Relaxed structures from a DFT study of interstitial H in amorphous In-Ga-Zn oxide (In:Ga:Zn = 3:1:1)

They can include metastable forms and reference structures, such as a clean host or a free molecule. Learned potentials proposed many of the starting structures, and made any amorphous part.

A periodic cell (Ga14HIn42O98Zn14, charge +1), relaxed in r2SCAN:
169
Lattice="12.9995 0 0 0 12.9995 0 0 0 12.9995" pbc="T T T"
O 12.459 2.357 0.113
O 5.043 5.562 0.134
O 5.396 8.427 0.061
H 8.271 0.354 0.172
O 2.407 2.442 0.168
In 0.834 4.032 0.372
In 1.687 11.341 0.418
In 9.015 4.688 0.63
O 9.761 2.689 0.675
O 8.665 9.507 0.73
O 8.145 6.791 0.766
In 12.726 8.868 0.818
O 8.499 12.602 0.788
Zn 3.765 1.18 0.94
In 5.539 3.854 1.131
O 3.56 10.429 1.097
O 11.274 10.844 1.081
Ga 5.243 11.262 1.147
Zn 6.945 8.57 1.267
O 2.442 4.866 1.357
O 0.238 6.91 1.404
O 10.912 7.921 1.543
O 0.966 0.042 1.733
Zn 4.885 6.719 1.734
O 4.885 12.902 1.805
In 11.406 2.438 1.905
O 7.408 4.156 1.931
O 3.086 7.749 1.852
O 0.834 10.215 2.022
O 12.478 4.4 2.059
Ga 1.826 6.407 2.114
O 6.477 10.369 2.144
Ga 11.593 6.219 2.249
O 4.447 2.493 2.316
O 9.935 5.322 2.424
In 10 9.705 2.417
Ga 9.034 0.058 2.529
O 10.818 0.47 2.505
In 12.327 11.9 2.606
O 6.341 7.481 2.823
In 8.266 6.551 2.945
O 4.755 5.155 2.987
In 2.73 9.638 3.002
O 7.722 1.189 3.069
In 3.065 3.907 3.218
In 5.54 0.999 3.511
O 9.031 11.432 3.479
In 7.972 3.219 3.617
In 1.791 0.498 3.695
O 9.112 8.337 3.722
O 1.503 2.609 3.784
O 1.589 5.608 3.789
O 11.245 2.881 3.922
O 11.599 10.249 3.963
O 11.801 6.649 4.052
In 7.089 10.834 4.071
O 2.363 11.457 4.1
In 0.001 4.034 4.163
O 7.619 5.244 4.547
Zn 5.815 8.235 4.486
O 1.495 8.727 4.497
O 4.269 9.494 4.49
O 3.67 0.852 4.639
O 0.017 12.688 4.552
O 6.143 2.821 4.721
O 5.826 12.286 4.689
In 5.503 5.06 4.942
In 0.564 6.926 5.097
In 10.701 8.139 5.127
Zn 10.405 11.317 5.131
Ga 10.509 1.951 5.299
In 0.649 10.515 5.312
O 8.852 2.72 5.438
O 3.583 4.128 5.427
O 6.881 9.446 5.521
In 3.971 11.671 5.498
O 10.213 0.158 5.829
O 5.103 6.974 5.858
O 0.126 4.839 6.119
Zn 8.78 4.939 6.098
In 3.316 8.442 6.06
In 3.308 2.179 6.218
Ga 6.948 2.365 6.341
O 9.357 6.915 6.264
O 9.856 9.801 6.252
O 11.886 2.225 6.498
O 12.351 8.077 6.514
Zn 8.233 8.62 6.495
In 12.764 0.303 6.641
O 2.013 6.936 6.597
O 2.422 10.302 6.618
O 1.861 0.698 6.715
O 12.328 11.241 6.796
O 7.356 0.703 7.038
In 2.761 5.087 7.202
Ga 9.094 0.225 7.317
O 5.166 2.168 7.279
O 7.373 3.943 7.275
Ga 12.016 3.928 7.285
O 10.242 4.469 7.37
O 4.484 11.869 7.533
O 2.35 3.165 8.003
O 4.697 5.26 7.991
In 5.614 7.09 8.09
In 10.883 10.359 8.084
In 9.96 6.675 8.224
In 0.346 7.305 8.175
O 7.537 7.764 8.166
O 3.972 8.427 8.219
In 5.606 0.404 8.364
O 9.343 11.781 8.411
Zn 5.644 3.739 8.508
O 9.588 1.46 8.65
In 3.163 10.489 8.57
O 12.771 0.626 8.773
In 1.963 1.113 8.775
In 8.82 3.414 8.833
O 9.899 8.723 8.938
O 12.467 3.659 9.049
O 1.781 5.93 8.953
O 11.759 6.482 9.226
O 1.275 8.815 9.312
O 1.986 12.034 9.421
Zn 11.472 1.837 9.489
O 9.001 5.369 9.538
Zn 2.778 7.561 9.596
Ga 8.219 8.84 9.582
O 6.846 2.823 9.698
O 4.01 0.984 9.793
In 1.42 4.11 9.916
O 11.892 10.667 9.94
Zn 0.14 12.079 9.914
O 6.727 12.562 9.894
O 6.62 9.573 10.035
In 8.848 12.833 10.207
O 5.856 6.456 10.409
O 4.151 10.68 10.512
O 1.55 2.046 10.638
O 10.346 3.1 10.639
O 3.512 4.32 10.7
In 11.4 4.964 10.667
Ga 5.925 11.12 10.67
Zn 0.083 9.208 10.759
Zn 3.324 12.387 10.818
In 7.804 5.853 11.109
O 10.746 0.376 11.243
O 8.25 7.889 11.2
In 3.609 2.38 11.354
Ga 4.395 5.741 11.441
O 3.311 7.224 11.366
Zn 6.129 8.221 11.36
O 9.072 11.064 11.385
Ga 6.938 2.517 11.501
O 0.304 4.835 11.556
O 8.256 1.263 11.752
In 11.144 11.247 11.949
Ga 10.051 1.918 12.04
O 11.567 8.97 12.026
O 0.18 12.112 12.008
O 10.143 5.783 12.148
O 7.546 4.137 12.166
O 1.384 9.415 12.396
In 0.907 1.034 12.534
O 5.381 2.35 12.508
O 6.252 11.252 12.519
O 2.86 12.904 12.567
In 9.785 7.838 12.706
In 3.322 8.657 12.841
Ga 8.053 11.015 12.913

A periodic cell (Ga14HIn42O98Zn14, charge +1), relaxed in HSE06:
169
Lattice="12.9995 0 0 0 12.9995 0 0 0 12.9995" pbc="T T T"
O 2.435 2.429 0.138
O 5.008 5.547 0.149
O 5.38 8.419 0.085
H 8.266 0.363 0.173
O 12.522 2.335 0.166
In 0.844 4.008 0.383
In 1.677 11.323 0.431
O 9.805 2.739 0.637
In 9.002 4.714 0.633
O 8.666 9.518 0.744
O 8.157 6.804 0.804
In 12.723 8.861 0.819
O 8.481 12.62 0.792
Zn 3.782 1.177 0.919
In 5.535 3.848 1.123
O 3.548 10.414 1.118
O 11.279 10.86 1.078
Ga 5.228 11.253 1.147
Zn 6.939 8.575 1.286
O 2.42 4.845 1.383
O 0.232 6.911 1.407
O 10.917 7.926 1.536
Zn 4.89 6.714 1.748
O 0.974 0.015 1.754
O 4.888 12.901 1.792
In 11.4 2.444 1.899
O 7.405 4.109 1.904
O 3.066 7.734 1.878
O 0.83 10.195 2.022
O 12.476 4.405 2.064
Ga 1.806 6.389 2.127
O 6.461 10.369 2.147
O 4.457 2.495 2.308
Ga 11.591 6.224 2.257
O 9.93 5.332 2.422
In 10.022 9.707 2.418
Ga 9.027 0.058 2.53
O 10.806 0.479 2.494
In 12.317 11.917 2.602
O 6.345 7.476 2.844
O 4.75 5.147 2.995
In 8.277 6.568 2.961
In 2.694 9.622 3.02
O 7.712 1.184 3.07
In 3.08 3.899 3.223
In 5.531 0.993 3.495
O 9.021 11.429 3.464
In 7.936 3.212 3.607
In 1.793 0.496 3.696
O 9.147 8.334 3.72
O 1.53 2.605 3.771
O 1.579 5.609 3.802
O 11.303 2.835 3.919
O 11.601 10.306 3.936
O 11.802 6.686 4.045
In 7.093 10.844 4.05
In 0.026 4.014 4.144
O 2.367 11.456 4.099
O 7.605 5.237 4.529
Zn 5.787 8.241 4.499
O 1.453 8.743 4.546
O 4.225 9.471 4.505
O 3.666 0.851 4.638
O 0.037 12.695 4.568
O 6.136 2.806 4.717
O 5.814 12.276 4.65
In 5.5 5.074 4.932
In 0.546 6.908 5.116
Zn 10.398 11.312 5.125
In 10.68 8.101 5.154
Ga 10.511 1.936 5.281
In 0.662 10.564 5.309
O 8.863 2.724 5.395
O 3.601 4.124 5.439
O 6.898 9.454 5.479
In 3.982 11.666 5.468
O 10.184 0.154 5.814
O 5.084 6.967 5.864
O 0.097 4.804 6.087
Zn 8.772 4.931 6.091
In 3.266 8.448 6.074
In 3.326 2.178 6.22
Ga 6.954 2.349 6.322
O 9.323 6.907 6.285
O 9.882 9.79 6.253
O 11.855 2.189 6.519
Zn 8.226 8.651 6.512
O 2.01 6.909 6.595
O 12.291 7.949 6.559
O 2.437 10.33 6.621
In 12.782 0.303 6.653
O 1.863 0.731 6.727
O 12.336 11.24 6.803
O 7.362 0.701 7.032
In 2.796 5.086 7.218
Ga 9.099 0.231 7.318
O 5.176 2.161 7.276
O 7.386 3.916 7.253
Ga 12.014 3.901 7.273
O 10.25 4.465 7.364
O 4.52 11.9 7.486
O 2.377 3.172 8.004
O 4.713 5.277 8.012
In 5.581 7.116 8.075
In 10.877 10.363 8.092
In 9.996 6.661 8.212
In 0.331 7.247 8.198
O 7.47 7.825 8.155
O 3.946 8.449 8.218
In 5.619 0.412 8.363
O 9.363 11.797 8.416
Zn 5.674 3.744 8.476
In 3.238 10.55 8.534
O 9.583 1.467 8.649
O 12.789 0.617 8.773
In 1.968 1.122 8.776
In 8.83 3.421 8.815
O 9.877 8.712 8.904
O 12.483 3.65 9.034
O 1.79 5.914 8.953
O 11.745 6.455 9.266
O 1.2 8.754 9.328
O 2.006 12.037 9.398
Zn 11.477 1.832 9.474
O 8.935 5.39 9.463
Zn 2.745 7.59 9.616
Ga 8.21 8.804 9.587
O 6.87 2.858 9.699
O 4.02 0.996 9.791
In 1.419 4.104 9.913
O 11.88 10.672 9.945
Zn 0.16 12.057 9.901
O 6.753 12.576 9.877
O 6.66 9.586 10.1
In 8.865 12.84 10.21
O 5.856 6.46 10.433
O 4.196 10.74 10.452
O 1.565 2.043 10.631
O 10.345 3.128 10.618
O 3.495 4.337 10.717
In 11.417 4.956 10.7
Ga 5.961 11.143 10.677
Zn 0.043 9.182 10.771
Zn 3.319 12.402 10.815
In 7.808 5.843 11.067
O 10.747 0.408 11.234
O 8.26 7.864 11.206
In 3.62 2.401 11.333
Ga 4.391 5.753 11.449
O 3.332 7.253 11.37
Zn 6.125 8.214 11.384
O 9.092 11.107 11.417
Ga 6.948 2.544 11.494
O 0.309 4.796 11.567
O 8.254 1.28 11.747
Ga 10.031 1.944 12.012
O 11.551 8.975 12.047
In 11.155 11.263 11.957
O 0.184 12.114 12.01
O 10.121 5.788 12.131
O 7.554 4.163 12.158
O 1.385 9.404 12.415
In 0.935 1.021 12.527
O 5.387 2.371 12.485
O 6.257 11.255 12.528
O 2.846 12.87 12.574
In 9.774 7.835 12.721
In 3.305 8.631 12.888
Ga 8.058 11.024 12.929

A periodic cell (Ga14In42O98Zn14), relaxed in r2SCAN:
168
Lattice="12.9995 0 0 0 12.9995 0 0 0 12.9995" pbc="T T T"
O 5.009 5.559 0.107
O 12.501 2.335 0.165
O 2.422 2.436 0.158
In 0.814 4.04 0.357
In 1.713 11.335 0.418
O 8.109 6.658 0.509
In 9.101 4.568 0.597
O 8.993 12.425 0.648
O 9.752 2.562 0.738
O 8.679 9.415 0.669
In 12.753 8.882 0.844
Zn 3.825 1.205 0.898
In 5.641 3.853 1.07
Zn 6.926 8.563 1.117
O 3.597 10.417 1.086
O 11.369 10.761 1.101
Ga 5.262 11.275 1.137
O 2.432 4.861 1.35
O 0.259 6.918 1.42
O 10.943 7.913 1.571
O 0.983 0.026 1.731
Zn 4.873 6.683 1.736
O 3.11 7.725 1.835
O 4.858 12.892 1.817
In 11.444 2.39 1.937
O 7.46 4.227 1.981
O 0.902 10.206 2.027
O 12.483 4.399 2.069
Ga 1.832 6.394 2.133
O 6.537 10.381 2.086
Ga 11.6 6.199 2.242
O 4.519 2.513 2.273
Ga 9.064 0.014 2.351
O 9.925 5.336 2.391
In 9.985 9.68 2.404
O 10.854 0.465 2.631
In 12.345 11.891 2.628
O 6.384 7.487 2.715
O 7.748 1.157 2.949
In 8.236 6.474 2.879
O 4.775 5.145 2.975
In 2.78 9.642 2.994
In 3.087 3.877 3.178
In 5.585 0.99 3.48
O 9.037 11.412 3.45
In 8.032 3.172 3.61
In 1.823 0.489 3.678
O 9.129 8.251 3.683
O 1.497 2.609 3.761
O 1.602 5.601 3.806
O 11.196 2.944 3.924
O 11.634 10.283 3.957
O 11.796 6.604 4.066
In 7.111 10.795 4.052
O 2.412 11.453 4.085
In 12.996 4.051 4.179
Zn 5.899 8.185 4.455
O 1.535 8.727 4.468
O 4.335 9.45 4.451
O 3.701 0.861 4.609
O 7.659 5.229 4.572
O 0.072 12.681 4.565
O 6.177 2.796 4.693
O 5.855 12.265 4.657
In 5.531 4.994 4.921
Zn 10.347 11.326 5.046
In 0.563 6.959 5.081
In 10.632 8.061 5.187
Ga 10.524 1.923 5.274
In 0.653 10.491 5.307
O 8.829 2.595 5.433
O 3.583 4.096 5.398
O 6.955 9.394 5.501
In 4.003 11.674 5.477
O 5.117 6.924 5.782
O 10.285 0.135 5.859
In 3.342 8.416 6.016
In 3.316 2.16 6.207
O 0.091 4.853 6.153
Zn 8.766 5.069 6.189
O 9.872 9.835 6.205
Ga 6.983 2.369 6.33
O 11.917 2.238 6.454
O 9.424 6.931 6.467
O 12.388 8.155 6.46
In 12.774 0.31 6.631
O 2.023 6.939 6.565
O 2.48 10.291 6.578
O 1.885 0.677 6.713
Zn 8.239 8.732 6.724
O 12.461 11.245 6.866
O 7.364 0.708 7.048
In 2.657 5.06 7.14
O 5.166 2.163 7.248
Ga 9.117 0.267 7.309
Ga 11.916 3.94 7.278
O 7.323 3.973 7.263
O 10.13 4.352 7.422
O 4.512 11.89 7.512
O 2.331 3.144 7.996
O 4.57 5.259 8.005
In 5.624 7.011 7.974
In 10.926 10.425 8.025
In 0.135 7.252 8.184
O 7.501 7.631 8.171
O 3.998 8.412 8.187
In 5.62 0.429 8.37
O 9.367 11.82 8.395
Zn 5.587 3.759 8.459
In 3.217 10.492 8.521
In 9.542 6.849 8.594
O 9.587 1.487 8.657
O 12.764 0.626 8.78
In 1.962 1.079 8.77
O 9.696 8.975 8.824
In 8.76 3.417 8.881
O 1.642 5.911 8.895
O 12.417 3.684 9.033
O 11.525 6.539 9.275
O 1.171 8.734 9.278
O 1.99 11.986 9.411
Zn 11.471 1.854 9.494
Zn 2.696 7.515 9.46
O 6.744 2.799 9.654
O 3.999 0.961 9.785
O 8.947 5.257 9.837
In 1.373 4.079 9.88
Zn 0.131 12.059 9.915
O 6.731 12.508 9.853
O 11.857 10.671 9.96
O 6.71 9.55 10.144
Ga 8.534 9.364 10.159
In 8.835 12.827 10.179
O 5.853 6.362 10.392
O 4.189 10.641 10.485
O 1.536 2.019 10.625
O 10.424 2.992 10.75
O 3.435 4.33 10.703
In 11.351 4.925 10.678
Zn 0.064 9.198 10.749
Ga 5.952 11.11 10.71
Zn 3.326 12.345 10.804
O 8.728 7.761 11.019
Zn 5.65 8.226 11.023
O 3.508 7.366 11.19
O 10.688 0.241 11.28
In 3.582 2.377 11.327
O 8.989 10.872 11.268
Ga 4.363 5.718 11.407
In 7.666 5.98 11.374
Ga 6.902 2.507 11.455
O 0.316 4.817 11.527
O 8.23 1.288 11.575
O 11.605 8.976 12.04
In 11.134 11.251 12.015
O 0.201 12.106 12.013
Ga 9.965 1.772 12.095
O 7.477 4.086 12.243
O 10.483 5.669 12.422
O 1.412 9.4 12.39
In 0.932 1.021 12.549
O 5.349 2.328 12.479
O 6.293 11.33 12.538
O 2.892 12.887 12.551
In 9.92 7.719 12.726
In 3.321 8.643 12.847
O 5.407 8.451 12.908
Ga 8.086 11.042 12.994

A periodic cell (Ga14In42O98Zn14), relaxed in HSE06:
168
Lattice="12.9995 0 0 0 12.9995 0 0 0 12.9995" pbc="T T T"
Ga 8.093 11.039 0
O 2.446 2.43 0.126
O 4.972 5.54 0.125
O 12.552 2.313 0.209
In 0.813 4.026 0.357
In 1.705 11.326 0.432
O 8.111 6.655 0.528
In 9.093 4.579 0.606
O 9.787 2.593 0.708
O 8.673 9.422 0.701
O 8.961 12.434 0.658
In 12.744 8.883 0.847
Zn 3.85 1.207 0.867
In 5.645 3.847 1.05
Zn 6.913 8.572 1.146
O 3.581 10.406 1.104
O 11.365 10.774 1.098
Ga 5.246 11.264 1.138
O 2.404 4.841 1.365
O 0.25 6.925 1.42
O 10.943 7.917 1.565
O 0.986 0.006 1.75
Zn 4.872 6.678 1.746
O 3.089 7.712 1.849
O 4.865 12.893 1.798
In 11.438 2.391 1.932
O 7.455 4.19 1.962
O 0.895 10.191 2.026
O 12.476 4.405 2.066
Ga 1.812 6.38 2.134
O 6.5 10.371 2.107
O 4.531 2.518 2.258
Ga 11.6 6.208 2.257
Ga 9.057 0.004 2.357
O 9.923 5.347 2.386
In 10.002 9.676 2.42
O 10.844 0.468 2.617
In 12.332 11.908 2.621
O 6.39 7.472 2.733
O 7.734 1.143 2.946
In 8.248 6.485 2.887
O 4.765 5.143 2.987
In 2.749 9.627 3.008
In 3.102 3.873 3.174
O 9.028 11.402 3.45
In 5.572 0.986 3.461
In 7.992 3.153 3.597
In 1.824 0.49 3.675
O 1.527 2.609 3.749
O 9.165 8.235 3.692
O 1.589 5.601 3.806
O 11.258 2.897 3.925
O 11.635 10.328 3.934
In 7.107 10.816 4.038
O 11.804 6.639 4.063
O 2.416 11.454 4.082
In 0.024 4.036 4.156
O 7.651 5.214 4.549
Zn 5.876 8.193 4.462
O 1.497 8.749 4.507
O 4.295 9.426 4.461
O 3.693 0.862 4.605
O 5.838 12.264 4.628
O 0.092 12.687 4.577
O 6.167 2.78 4.687
In 5.536 5.006 4.908
In 0.562 6.942 5.102
Zn 10.345 11.308 5.057
In 10.623 8.013 5.223
Ga 10.525 1.905 5.262
In 0.666 10.537 5.296
O 8.833 2.589 5.388
O 3.608 4.096 5.411
O 6.962 9.411 5.466
In 4.005 11.682 5.456
O 10.25 0.125 5.847
O 5.134 6.917 5.793
In 3.307 8.433 6.03
O 0.052 4.825 6.111
In 3.333 2.165 6.204
Zn 8.765 5.043 6.172
O 9.9 9.805 6.221
Ga 6.987 2.354 6.309
O 11.889 2.195 6.477
O 2.061 6.903 6.531
O 9.389 6.911 6.484
O 12.362 8.054 6.497
In 12.797 0.307 6.642
O 2.497 10.324 6.583
O 1.891 0.713 6.725
Zn 8.227 8.752 6.71
O 12.448 11.245 6.852
O 7.371 0.709 7.047
O 5.173 2.159 7.244
O 7.332 3.949 7.238
In 2.723 5.069 7.164
Ga 9.119 0.265 7.313
Ga 11.912 3.916 7.255
O 10.128 4.311 7.398
O 4.547 11.923 7.474
O 2.362 3.161 7.997
O 4.607 5.293 8.042
In 5.619 7.058 7.958
In 10.928 10.429 8.04
In 0.095 7.198 8.221
O 7.483 7.683 8.174
O 3.982 8.438 8.182
In 5.635 0.444 8.373
Zn 5.617 3.767 8.431
O 9.38 11.825 8.403
In 3.287 10.55 8.493
In 9.516 6.865 8.596
O 9.582 1.483 8.661
O 12.784 0.624 8.78
In 1.973 1.097 8.77
In 8.764 3.415 8.854
O 1.643 5.905 8.879
O 9.717 8.974 8.855
O 12.43 3.687 9.009
O 11.48 6.502 9.287
O 1.098 8.672 9.297
O 2.012 11.998 9.388
Zn 11.48 1.865 9.459
Zn 2.671 7.542 9.474
O 6.765 2.815 9.646
O 4.009 0.981 9.784
O 8.895 5.261 9.784
O 6.75 12.52 9.844
In 1.371 4.085 9.871
Zn 0.155 12.057 9.915
O 11.864 10.684 9.967
Ga 8.544 9.365 10.176
O 6.724 9.56 10.177
In 8.848 12.828 10.185
O 5.863 6.385 10.447
O 4.221 10.695 10.441
O 1.549 2.027 10.615
O 10.441 2.996 10.734
O 3.423 4.356 10.711
In 11.353 4.913 10.684
Ga 5.977 11.128 10.715
Zn 0.037 9.187 10.766
Zn 3.325 12.367 10.801
O 8.714 7.769 11.046
Zn 5.681 8.236 11.076
O 3.488 7.375 11.207
O 10.677 0.236 11.296
In 3.591 2.41 11.303
O 8.997 10.876 11.28
Ga 6.915 2.523 11.441
Ga 4.361 5.739 11.417
In 7.691 5.969 11.362
O 0.305 4.786 11.527
O 8.235 1.301 11.56
In 11.147 11.259 12.018
O 0.21 12.115 12.019
Ga 9.962 1.783 12.075
O 11.587 8.984 12.06
O 7.484 4.096 12.239
O 10.423 5.671 12.377
O 1.407 9.399 12.407
In 0.961 1.016 12.543
O 5.355 2.344 12.451
O 6.295 11.311 12.548
O 2.881 12.861 12.559
In 9.904 7.719 12.744
O 5.378 8.445 12.947
In 3.299 8.625 12.877

A periodic cell (Ga14HIn42O98Zn14, charge +1), relaxed in r2SCAN:
169
Lattice="12.9995 0 0 0 12.9995 0 0 0 12.9995" pbc="T T T"
O 12.519 2.372 0.147
O 5.415 8.422 0.1
O 2.435 2.468 0.167
O 5.167 5.627 0.164
In 0.844 4.059 0.385
In 1.672 11.361 0.428
H 7.208 6.462 0.477
In 9.144 4.657 0.629
O 9.768 2.631 0.673
O 8.581 9.459 0.67
O 8.885 12.53 0.693
O 8.081 6.721 0.815
In 12.681 8.911 0.823
Zn 3.702 1.229 0.999
O 3.57 10.462 1.1
O 11.313 10.796 1.099
In 5.581 3.887 1.183
Ga 5.228 11.352 1.155
O 2.464 4.931 1.337
O 0.217 6.976 1.417
Zn 6.842 8.813 1.391
O 10.834 7.934 1.497
O 0.948 0.043 1.736
Zn 4.837 6.748 1.809
In 11.433 2.385 1.895
O 3.082 7.784 1.868
O 4.8 12.951 1.852
O 7.463 4.192 1.957
O 12.445 4.454 2.021
O 0.837 10.227 2.04
Ga 1.8 6.453 2.11
Ga 11.56 6.258 2.207
O 6.439 10.527 2.249
O 4.468 2.541 2.334
Ga 9.027 0.033 2.402
In 9.923 9.717 2.362
O 9.896 5.385 2.454
In 12.306 11.897 2.628
O 10.824 0.488 2.659
O 6.35 7.544 2.812
O 7.702 1.147 3.032
O 4.778 5.186 3.044
In 8.224 6.532 3.045
In 2.71 9.662 3.003
In 3.063 3.939 3.205
In 5.537 1.019 3.532
O 9.044 11.432 3.499
O 1.461 2.624 3.617
In 7.969 3.177 3.615
In 1.773 0.523 3.687
O 9.074 8.351 3.706
O 1.582 5.638 3.776
O 11.22 2.948 3.88
O 11.788 6.696 4.025
O 11.599 10.214 3.992
In 0 4.054 4.101
O 2.35 11.48 4.097
In 7.121 10.941 4.179
Zn 5.818 8.322 4.474
O 1.47 8.726 4.523
O 4.254 9.554 4.484
O 3.647 0.878 4.632
O 7.57 5.226 4.608
O 0.022 12.681 4.571
O 6.159 2.797 4.766
O 5.815 12.354 4.788
In 5.457 5.06 5.056
In 0.521 6.912 5.118
In 10.689 8.182 5.087
Zn 10.376 11.305 5.111
Ga 10.562 1.892 5.206
In 0.641 10.552 5.289
O 8.884 2.63 5.399
O 3.529 4.074 5.388
In 3.939 11.669 5.498
O 6.899 9.476 5.556
O 10.285 0.132 5.839
O 5.045 7.07 5.79
In 3.277 8.462 6.027
O 0.235 4.787 6.085
Zn 8.81 4.969 6.096
In 3.366 2.148 6.262
Ga 7.05 2.313 6.333
O 9.357 6.931 6.256
O 9.859 9.799 6.268
O 11.947 2.2 6.409
Zn 8.233 8.603 6.536
O 1.993 6.942 6.595
O 12.215 7.867 6.632
O 2.384 10.297 6.624
In 12.773 0.274 6.672
O 1.887 0.682 6.738
O 12.367 11.205 6.842
O 7.413 0.667 7.082
In 2.72 5.057 7.145
Ga 12.105 3.869 7.234
Ga 9.177 0.247 7.323
O 5.239 2.126 7.323
O 7.505 3.877 7.278
O 10.357 4.51 7.273
O 4.443 11.804 7.535
O 4.808 5.202 7.627
O 2.415 3.151 8.02
In 5.548 7.11 8.004
In 10.249 6.697 8.118
In 10.882 10.343 8.107
In 0.466 7.326 8.219
O 7.482 7.698 8.166
O 3.936 8.419 8.22
In 5.613 0.287 8.32
Zn 5.709 3.748 8.408
O 9.388 11.801 8.409
O 9.684 1.506 8.604
In 3.093 10.451 8.599
O 12.799 0.632 8.792
In 1.991 1.093 8.794
In 9.016 3.456 8.788
O 9.884 8.68 8.925
O 12.514 3.664 9.011
O 1.909 5.922 8.957
O 11.91 6.546 9.332
O 1.359 8.855 9.356
O 1.995 12.031 9.468
Zn 11.524 1.839 9.551
O 9.315 5.4 9.552
Ga 8.213 8.693 9.601
Zn 2.847 7.562 9.67
O 4.062 0.961 9.803
O 6.956 3.503 9.841
In 1.451 4.108 9.914
O 11.9 10.664 9.947
Zn 0.135 12.085 9.944
O 6.716 12.467 9.861
O 6.671 9.493 10.138
In 8.823 12.768 10.204
O 5.718 6.453 10.335
O 4.158 10.632 10.54
O 1.587 2.043 10.64
O 10.436 3.098 10.691
O 3.542 4.31 10.718
In 11.425 5.003 10.724
In 7.619 5.598 10.669
Ga 5.943 11.046 10.716
Zn 0.094 9.238 10.773
Zn 3.373 12.364 10.836
O 10.719 0.35 11.218
O 8.214 7.612 11.163
O 9.059 10.984 11.339
O 8.232 1.399 11.439
In 3.646 2.362 11.361
Zn 6.191 8.117 11.431
Ga 6.982 2.687 11.525
O 0.362 4.827 11.547
Ga 4.357 5.727 11.518
O 3.257 7.194 11.464
Ga 9.959 1.85 12.028
O 11.55 8.992 12.009
In 11.099 11.28 11.974
O 0.157 12.132 12.026
O 7.629 4.279 12.243
O 10.425 5.811 12.386
O 1.379 9.442 12.41
In 0.929 1.047 12.524
O 5.43 2.466 12.493
In 9.791 7.83 12.601
O 6.266 11.285 12.561
O 2.863 12.916 12.567
In 3.338 8.709 12.848
Ga 8.107 11.119 12.932
